Relaxed structures from a DFT study of SiCl4 adsorbed on GaAs(100)-(2×2), ending in As dimers with one H each

They can include metastable forms and reference structures, such as a clean host or a free molecule. Learned potentials proposed many of the starting structures, and made any amorphous part.

A slab (As40Cl4Ga32H8Si), relaxed in r2SCAN+rVV10 with the first 36 atoms held:
85
Lattice="11.2952 0 0 0 11.2952 0 0 0 35" pbc="T T F"
H 3.93 3.989 5
H 10.189 4.482 5
H 9.578 9.637 5
H 4.541 10.13 5
As 6.582 0.918 6.049
As 1.889 1.906 6.049
As 0.935 6.565 6.049
As 7.537 7.554 6.049
As 3.645 3.647 6.444
As 10.473 4.824 6.444
As 9.293 9.295 6.444
As 4.826 10.472 6.444
Ga 2.819 0.202 7.573
Ga 5.653 2.621 7.573
Ga 0.199 2.83 7.589
Ga 2.625 5.642 7.589
Ga 8.466 5.85 7.573
Ga 0.005 8.269 7.573
Ga 5.846 8.477 7.589
Ga 8.273 11.289 7.589
As 9.883 1.412 8.899
As 7.059 4.236 8.864
As 4.236 7.059 8.899
As 1.412 9.883 8.864
As 4.236 1.412 9.125
As 9.883 7.059 9.125
As 1.412 4.236 9.158
As 7.059 9.883 9.158
Ga 0 0 10.434
Ga 5.648 0 10.434
Ga 2.824 2.824 10.434
Ga 8.471 2.824 10.434
Ga 0 5.648 10.434
Ga 5.648 5.648 10.434
Ga 2.824 8.471 10.434
Ga 8.471 8.471 10.434
As 4.287 4.194 11.838
As 9.832 4.28 11.839
As 9.936 9.838 11.841
As 4.183 9.926 11.839
As 1.453 1.36 11.852
As 7.02 1.461 11.853
As 7.102 7.01 11.852
As 1.369 7.111 11.855
Ga 8.495 0.002 13.115
Ga 11.272 2.82 13.111
Ga 2.846 5.651 13.114
Ga 5.626 8.469 13.111
Ga 5.65 2.849 13.397
Ga 8.476 5.63 13.401
Ga 0.002 8.497 13.409
Ga 2.814 11.263 13.401
As 1.409 4.234 14.438
As 7.06 9.881 14.441
As 9.886 1.411 14.478
As 4.237 7.062 14.476
As 4.23 1.407 14.855
As 7.064 4.242 14.894
As 9.886 7.063 14.883
As 1.408 9.881 14.921
Ga 11.256 0.242 16.114
Ga 8.501 2.593 16.087
Ga 2.583 2.847 16.057
Ga 0.245 5.609 16.076
Ga 5.627 5.89 16.088
Ga 2.859 8.224 16.106
Ga 8.231 8.514 16.083
Ga 5.877 11.263 16.057
As 10.479 3.645 17.222
As 3.668 4.796 17.195
As 4.833 9.295 17.222
As 9.254 10.505 17.228
As 7.514 0.939 17.61
As 0.93 1.918 17.631
As 1.934 6.519 17.62
As 6.57 7.559 17.631
H 3.986 4.448 18.632
H 10.161 3.988 18.66
H 4.519 9.644 18.659
H 9.531 10.198 18.678
Cl 10.103 7.297 19.357
Cl 1.163 9.653 19.363
Si 0.054 8.403 20.515
Cl 1.265 7.191 21.579
Cl 10.227 9.523 21.77

A slab (As40Cl4Ga32H8Si), relaxed in r2SCAN+rVV10 with the first 36 atoms held:
85
Lattice="11.2952 0 0 0 11.2952 0 0 0 35" pbc="T T F"
H 3.93 3.989 5
H 10.189 4.482 5
H 9.578 9.637 5
H 4.541 10.13 5
As 6.582 0.918 6.049
As 1.889 1.906 6.049
As 0.935 6.565 6.049
As 7.537 7.554 6.049
As 3.645 3.647 6.444
As 10.473 4.824 6.444
As 9.293 9.295 6.444
As 4.826 10.472 6.444
Ga 2.819 0.202 7.573
Ga 5.653 2.621 7.573
Ga 0.199 2.83 7.589
Ga 2.625 5.642 7.589
Ga 8.466 5.85 7.573
Ga 0.005 8.269 7.573
Ga 5.846 8.477 7.589
Ga 8.273 11.289 7.589
As 9.883 1.412 8.899
As 7.059 4.236 8.864
As 4.236 7.059 8.899
As 1.412 9.883 8.864
As 4.236 1.412 9.125
As 9.883 7.059 9.125
As 1.412 4.236 9.158
As 7.059 9.883 9.158
Ga 0 0 10.434
Ga 5.648 0 10.434
Ga 2.824 2.824 10.434
Ga 8.471 2.824 10.434
Ga 0 5.648 10.434
Ga 5.648 5.648 10.434
Ga 2.824 8.471 10.434
Ga 8.471 8.471 10.434
As 4.289 4.193 11.839
As 9.83 4.28 11.841
As 9.934 9.839 11.838
As 4.185 9.925 11.838
As 1.452 1.363 11.853
As 7.019 1.464 11.852
As 7.102 7.008 11.855
As 1.369 7.109 11.852
Ga 8.495 0.005 13.11
Ga 11.272 2.822 13.115
Ga 2.846 5.651 13.111
Ga 5.627 8.468 13.114
Ga 5.658 2.857 13.401
Ga 8.47 5.623 13.409
Ga 11.29 8.489 13.401
Ga 2.822 11.27 13.397
As 1.412 4.238 14.44
As 7.063 9.885 14.438
As 9.881 1.413 14.479
As 4.235 7.057 14.476
As 4.242 1.417 14.855
As 7.064 4.239 14.921
As 9.882 7.056 14.883
As 1.407 9.877 14.894
Ga 11.267 0.231 16.087
Ga 8.512 2.583 16.114
Ga 2.596 2.856 16.056
Ga 0.242 5.606 16.083
Ga 5.614 5.895 16.106
Ga 2.845 8.229 16.088
Ga 8.227 8.511 16.076
Ga 5.889 11.273 16.057
As 10.515 3.614 17.228
As 3.641 4.823 17.221
As 4.804 9.324 17.195
As 9.287 10.475 17.223
As 7.541 0.908 17.63
As 0.958 1.885 17.61
As 1.904 6.559 17.631
As 6.537 7.601 17.619
H 4.486 9.671 18.632
H 10.237 3.921 18.678
H 3.955 4.474 18.658
H 9.606 10.133 18.661
Cl 9.696 6.854 19.305
Cl 7.342 4.5 19.398
Si 8.472 5.77 20.507
Cl 7.284 7.005 21.57
Cl 9.62 4.675 21.761

A slab (As40Cl4Ga32H8Si), relaxed in r2SCAN+rVV10 with the first 36 atoms held:
85
Lattice="11.2952 0 0 0 11.2952 0 0 0 35" pbc="T T F"
H 3.93 3.989 5
H 10.189 4.482 5
H 9.578 9.637 5
H 4.541 10.13 5
As 6.582 0.918 6.049
As 1.889 1.906 6.049
As 0.935 6.565 6.049
As 7.537 7.554 6.049
As 3.645 3.647 6.444
As 10.473 4.824 6.444
As 9.293 9.295 6.444
As 4.826 10.472 6.444
Ga 2.819 0.202 7.573
Ga 5.653 2.621 7.573
Ga 0.199 2.83 7.589
Ga 2.625 5.642 7.589
Ga 8.466 5.85 7.573
Ga 0.005 8.269 7.573
Ga 5.846 8.477 7.589
Ga 8.273 11.289 7.589
As 9.883 1.412 8.899
As 7.059 4.236 8.864
As 4.236 7.059 8.899
As 1.412 9.883 8.864
As 4.236 1.412 9.125
As 9.883 7.059 9.125
As 1.412 4.236 9.158
As 7.059 9.883 9.158
Ga 0 0 10.434
Ga 5.648 0 10.434
Ga 2.824 2.824 10.434
Ga 8.471 2.824 10.434
Ga 0 5.648 10.434
Ga 5.648 5.648 10.434
Ga 2.824 8.471 10.434
Ga 8.471 8.471 10.434
As 4.287 4.194 11.838
As 9.832 4.28 11.839
As 9.936 9.838 11.841
As 4.183 9.926 11.839
As 1.452 1.36 11.852
As 7.019 1.461 11.853
As 7.102 7.01 11.852
As 1.369 7.111 11.855
Ga 8.495 0.002 13.115
Ga 11.272 2.82 13.111
Ga 2.845 5.651 13.114
Ga 5.626 8.469 13.111
Ga 5.65 2.849 13.397
Ga 8.476 5.63 13.401
Ga 0.002 8.497 13.409
Ga 2.813 11.263 13.401
As 1.409 4.234 14.438
As 7.06 9.881 14.44
As 9.886 1.411 14.478
As 4.237 7.062 14.476
As 4.229 1.407 14.855
As 7.064 4.242 14.894
As 9.885 7.063 14.883
As 1.408 9.881 14.921
Ga 11.255 0.242 16.114
Ga 8.5 2.593 16.087
Ga 2.583 2.847 16.057
Ga 0.245 5.609 16.076
Ga 5.627 5.89 16.088
Ga 2.858 8.224 16.106
Ga 8.23 8.514 16.083
Ga 5.876 11.263 16.056
As 10.479 3.645 17.222
As 3.667 4.796 17.195
As 4.832 9.296 17.222
As 9.253 10.506 17.228
As 7.514 0.94 17.61
As 0.93 1.918 17.63
As 1.934 6.519 17.62
As 6.569 7.56 17.631
H 3.986 4.448 18.632
H 10.16 3.987 18.66
H 4.518 9.645 18.659
H 9.53 10.199 18.678
Cl 10.097 7.293 19.348
Cl 1.156 9.65 19.364
Si 0.04 8.402 20.511
Cl 1.243 7.191 21.585
Cl 10.203 9.523 21.757

A slab (As40Cl4Ga32H8Si), relaxed in r2SCAN+rVV10 with the first 36 atoms held:
85
Lattice="11.2952 0 0 0 11.2952 0 0 0 35" pbc="T T F"
H 3.93 3.989 5
H 10.189 4.482 5
H 9.578 9.637 5
H 4.541 10.13 5
As 6.582 0.918 6.049
As 1.889 1.906 6.049
As 0.935 6.565 6.049
As 7.537 7.554 6.049
As 3.645 3.647 6.444
As 10.473 4.824 6.444
As 9.293 9.295 6.444
As 4.826 10.472 6.444
Ga 2.819 0.202 7.573
Ga 5.653 2.621 7.573
Ga 0.199 2.83 7.589
Ga 2.625 5.642 7.589
Ga 8.466 5.85 7.573
Ga 0.005 8.269 7.573
Ga 5.846 8.477 7.589
Ga 8.273 11.289 7.589
As 9.883 1.412 8.899
As 7.059 4.236 8.864
As 4.236 7.059 8.899
As 1.412 9.883 8.864
As 4.236 1.412 9.125
As 9.883 7.059 9.125
As 1.412 4.236 9.158
As 7.059 9.883 9.158
Ga 0 0 10.434
Ga 5.648 0 10.434
Ga 2.824 2.824 10.434
Ga 8.471 2.824 10.434
Ga 0 5.648 10.434
Ga 5.648 5.648 10.434
Ga 2.824 8.471 10.434
Ga 8.471 8.471 10.434
As 7.024 1.458 11.842
As 4.284 4.198 11.837
As 9.834 4.277 11.844
As 1.371 7.111 11.847
As 9.935 9.841 11.843
As 4.187 9.922 11.842
As 1.45 1.362 11.855
As 7.099 7.01 11.859
Ga 11.277 2.821 13.122
Ga 2.846 5.661 13.113
Ga 5.625 8.468 13.131
Ga 8.48 11.29 13.115
Ga 5.657 2.844 13.375
Ga 8.471 5.622 13.407
Ga 0.007 8.492 13.398
Ga 2.823 11.273 13.395
As 1.421 4.241 14.444
As 9.858 1.421 14.48
As 4.224 7.064 14.495
As 7.048 9.892 14.459
As 4.275 1.393 14.838
As 7.048 4.227 14.899
As 9.89 7.064 14.868
As 1.433 9.863 14.908
Ga 11.173 0.117 16.044
Ga 2.761 2.935 16.022
Ga 8.447 2.557 16.115
Ga 0.252 5.628 16.073
Ga 5.631 5.893 16.097
Ga 8.229 8.499 16.067
Ga 5.869 11.246 16.127
Ga 2.871 8.231 16.156
As 10.393 3.703 17.216
As 0.891 1.997 17.3
As 3.664 4.857 17.269
As 4.854 9.266 17.274
As 9.253 10.454 17.264
As 6.602 7.534 17.63
As 7.525 0.902 17.679
As 1.887 6.552 17.665
Cl 3.526 1.012 18.424
H 10.222 3.935 18.696
H 3.946 4.426 18.686
H 4.558 9.587 18.713
H 9.638 10.129 18.683
Si 1.391 1.119 19.461
Cl 1.406 10.341 19.583
Cl 10.633 1.336 20.081
Cl 2.204 2.204 20.998
